Relaxed surfaces of Mo2Si (I4/mcm)

Miller indices refer to the conventional cell with roughly a = 6.0 Å, c = 5.0 Å. A slab's termination, or an adsorbate's site, needn't be the most stable one. Unless it was free, the lattice is the bulk crystal's, which may come from another functional.

A (101) slab (8 Mo and 4 Si atoms), relaxed in RPBE:
12
Lattice="4.9053 0 0 -1.2582 4.7412 0 0 0 21.0207" pbc="T T F"
Si -0.607 4.123 7.389
Mo 0.453 1.842 7.569
Mo 3.17 0.266 8.113
Mo 3.084 2.612 9.212
Si 0.638 3.347 9.547
Mo 0.595 0.747 9.867
Mo 3.18 0.122 11.154
Si 1.878 2.264 11.474
Mo -0.568 2.999 11.809
Mo 0.605 0.604 12.907
Mo 2.063 3.769 13.452
Si 3.124 1.488 13.632

A (101) slab with H added as an adsorbate (1 H, 16 Mo and 8 Si atoms), relaxed in RPBE with the first 12 atoms held:
25
Lattice="3.6471 4.7412 0 -6.1634 4.7412 0 0 0 21.0207" pbc="T T F"
Si -0.607 4.123 6.139
Si -1.865 8.864 6.139
Mo 0.453 1.842 6.319
Mo -0.805 6.583 6.319
Mo -2.994 5.007 6.863
Mo 1.911 5.007 6.863
Mo -1.821 2.612 7.962
Mo -3.079 7.354 7.962
Si -4.267 3.347 8.297
Si 0.638 3.347 8.297
Mo -5.568 5.489 8.617
Mo -0.663 5.489 8.617
Mo -2.999 4.873 9.922
Mo 1.931 4.863 9.902
Si 0.63 7.007 10.205
Si -4.305 7.018 10.272
Mo -1.831 7.715 10.539
Mo -0.563 2.986 10.555
Mo -0.649 5.349 11.639
Mo -5.567 5.286 11.753
Mo -2.894 3.751 12.196
Si -1.82 1.499 12.311
Mo 2.218 3.79 12.302
Si -3.006 6.203 12.396
H -2.429 9.08 13.312

A (101) slab with H added as an adsorbate (1 H, 16 Mo and 8 Si atoms), relaxed in RPBE with the first 12 atoms held:
25
Lattice="3.6471 4.7412 0 -6.1634 4.7412 0 0 0 21.0207" pbc="T T F"
Si -0.607 4.123 6.139
Si -1.865 8.864 6.139
Mo 0.453 1.842 6.319
Mo -0.805 6.583 6.319
Mo -2.994 5.007 6.863
Mo 1.911 5.007 6.863
Mo -1.821 2.612 7.962
Mo -3.079 7.354 7.962
Si -4.267 3.347 8.297
Si 0.638 3.347 8.297
Mo -5.568 5.489 8.617
Mo -0.663 5.489 8.617
Mo -2.971 4.856 9.919
Mo 1.924 4.861 9.902
Si -4.266 7.002 10.219
Si 0.64 7.002 10.206
Mo -0.555 2.987 10.589
Mo -1.819 7.783 10.58
Mo -5.536 5.355 11.675
Mo -0.616 5.377 11.661
Mo -2.974 3.715 12.192
Mo 2.062 3.74 12.205
Si -1.793 1.469 12.378
H 0.062 3.723 12.362
Si -2.985 6.206 12.376

A (101) slab with H added as an adsorbate (1 H, 16 Mo and 8 Si atoms), relaxed in RPBE with the first 12 atoms held:
25
Lattice="3.6471 4.7412 0 -6.1634 4.7412 0 0 0 21.0207" pbc="T T F"
Si -0.607 4.123 6.139
Si -1.865 8.864 6.139
Mo 0.453 1.842 6.319
Mo -0.805 6.583 6.319
Mo -2.994 5.007 6.863
Mo 1.911 5.007 6.863
Mo -1.821 2.612 7.962
Mo -3.079 7.354 7.962
Si -4.267 3.347 8.297
Si 0.638 3.347 8.297
Mo -5.568 5.489 8.617
Mo -0.663 5.489 8.617
Mo -2.996 4.867 9.896
Mo 1.941 4.88 9.899
Si -4.286 7.012 10.237
Si 0.609 7.008 10.232
Mo -1.833 7.754 10.529
Mo -0.576 2.991 10.582
Mo -5.571 5.345 11.676
Mo -0.662 5.349 11.675
Mo -2.781 3.795 12.22
Mo 1.92 3.713 12.271
Si -1.794 1.453 12.379
Si -3.046 6.272 12.377
H -3.102 7.679 13.484

A (101) slab with OH added as an adsorbate (1 H, 16 Mo, 1 O and 8 Si atoms), relaxed in RPBE with the first 12 atoms held:
26
Lattice="3.6471 4.7412 0 -6.1634 4.7412 0 0 0 21.0207" pbc="T T F"
Si -0.607 4.123 6.139
Si -1.865 8.864 6.139
Mo 0.453 1.842 6.319
Mo -0.805 6.583 6.319
Mo -2.994 5.007 6.863
Mo 1.911 5.007 6.863
Mo -1.821 2.612 7.962
Mo -3.079 7.354 7.962
Si -4.267 3.347 8.297
Si 0.638 3.347 8.297
Mo -5.568 5.489 8.617
Mo -0.663 5.489 8.617
Mo -2.967 4.85 9.94
Mo 1.928 4.856 9.908
Si -4.287 7.006 10.249
Si 0.584 6.957 10.261
Mo -0.602 3.034 10.483
Mo -1.834 7.736 10.56
Mo -5.543 5.311 11.648
Mo -0.558 5.234 11.828
Mo -2.969 3.732 12.213
Si -1.654 1.546 12.341
Mo 1.805 3.754 12.25
Si -3.025 6.242 12.351
O 0.221 4.2 13.609
H -0.327 3.425 13.842

A (101) slab with OH added as an adsorbate (1 H, 16 Mo, 1 O and 8 Si atoms), relaxed in RPBE with the first 12 atoms held:
26
Lattice="3.6471 4.7412 0 -6.1634 4.7412 0 0 0 21.0207" pbc="T T F"
Si -0.607 4.123 6.139
Si -1.865 8.864 6.139
Mo 0.453 1.842 6.319
Mo -0.805 6.583 6.319
Mo -2.994 5.007 6.863
Mo 1.911 5.007 6.863
Mo -1.821 2.612 7.962
Mo -3.079 7.354 7.962
Si -4.267 3.347 8.297
Si 0.638 3.347 8.297
Mo -5.568 5.489 8.617
Mo -0.663 5.489 8.617
Mo -2.97 4.869 9.88
Mo 1.916 4.867 9.902
Si -4.287 7.004 10.206
Si 0.615 7.031 10.252
Mo -0.599 3.005 10.571
Mo -1.817 7.742 10.563
Mo -5.555 5.352 11.643
Mo -0.67 5.318 11.656
Mo 2.054 3.735 12.182
Si -1.783 1.443 12.341
Si -3.043 6.193 12.291
Mo -2.895 3.715 12.394
O -3.133 3.688 14.326
H -3.388 4.476 14.831
